Relaxed structures: amorphous Si91Ca9 oxide

A learned potential made each cell by melting and quenching, and DFT then relaxed it at 0 K.

A cell of the glass, with its volume free (Ca3O65Si31), relaxed in r2SCAN+rVV10:
99
Lattice="11.3368 0 0 0 11.3368 0 0 0 11.3368" pbc="T T T"
O 0.247 3.868 0.199
O 2.716 3.169 0.426
O 6.526 4.19 0.473
O 2.258 10.446 0.5
Ca 2.028 5.704 0.558
Si 1.145 2.644 0.651
O 1.37 7.831 0.856
Si 8.021 9.039 0.899
O 5.108 2.093 1.096
O 10.371 5.936 1.059
O 8.753 10.475 1.073
Si 6.258 3.113 1.679
O 8.817 7.873 1.673
O 6.663 9.186 1.741
O 11.261 10.112 1.723
O 4.379 10.191 1.882
Si 0.768 8.736 2.013
Si 2.825 10.486 2.025
O 7.616 2.358 2.111
O 0.919 2.359 2.22
Si 9.867 10.758 2.192
Si 9.911 6.872 2.263
O 9.847 1 2.487
O 2.684 0.602 2.655
Si 5.435 9.354 2.731
O 11.152 7.752 2.927
O 2.04 9.34 2.887
O 5.663 3.8 3.024
O 4.832 7.872 2.99
Si 8.8 2.027 3.177
Si 2.045 1.932 3.295
O 3.181 3.066 3.331
O 0.53 4.97 3.261
O 9.371 5.901 3.434
O 9.648 3.321 3.56
O 3.819 5.569 3.614
O 9.466 10.023 3.568
Si 4.33 4.007 3.914
Si 10.422 4.691 3.861
Si 4.773 6.778 4.148
O 5.621 10.101 4.176
O 8.154 1.399 4.527
O 6.242 6.217 4.538
O 7.985 8.138 4.619
O 1.539 1.645 4.801
Ca 1.432 6.242 4.801
Si 9.02 9.337 4.917
O 3.764 0.404 5.311
O 4.551 3.852 5.502
O 10.59 4.875 5.491
Si 7.297 6.982 5.515
O 4.042 7.4 5.475
Si 5.07 10.825 5.545
O 10.287 8.719 5.719
Si 7.807 0.615 5.894
O 8.354 10.436 5.867
Si 2.508 1.153 6.03
O 6.207 0.5 6.08
O 2.133 4.789 6.081
O 8.355 6.037 6.24
O 4.685 9.675 6.642
Si 3.35 3.99 6.669
Si 9.783 5.471 6.748
O 6.399 7.686 6.663
Si 4.836 8.067 6.777
O 1.728 11.334 6.844
O 2.964 2.395 6.968
O 8.487 1.291 7.189
O 10.72 6.713 7.294
Si 10.445 8.318 7.282
O 0.479 9.129 7.74
O 9.488 4.339 7.839
O 3.958 4.774 7.96
Si 0.79 10.738 7.994
O 10.806 0.301 8.05
O 4.233 7.445 8.119
O 9.152 8.666 8.172
Si 9.328 0.822 8.504
Si 4.146 6.037 8.995
O 7.252 3.699 9.238
Si 8.867 3.689 9.183
O 8.653 10.955 9.327
O 9.447 2.187 9.367
O 1.671 10.721 9.364
O 5.588 5.7 9.735
Si 9.14 9.411 9.669
Ca 1.144 8.076 9.983
O 4.813 3.224 10.11
O 3.039 6.33 10.092
Si 6.085 4.243 10.22
O 0.33 6.025 10.159
O 10.588 9.234 10.267
O 9.315 4.6 10.428
O 3.497 0.988 10.544
O 7.944 8.789 10.636
Si 2.077 0.211 10.686
Si 10.686 5.165 11.027
O 0.951 1.318 11.076
Si 4.056 2.347 11.216
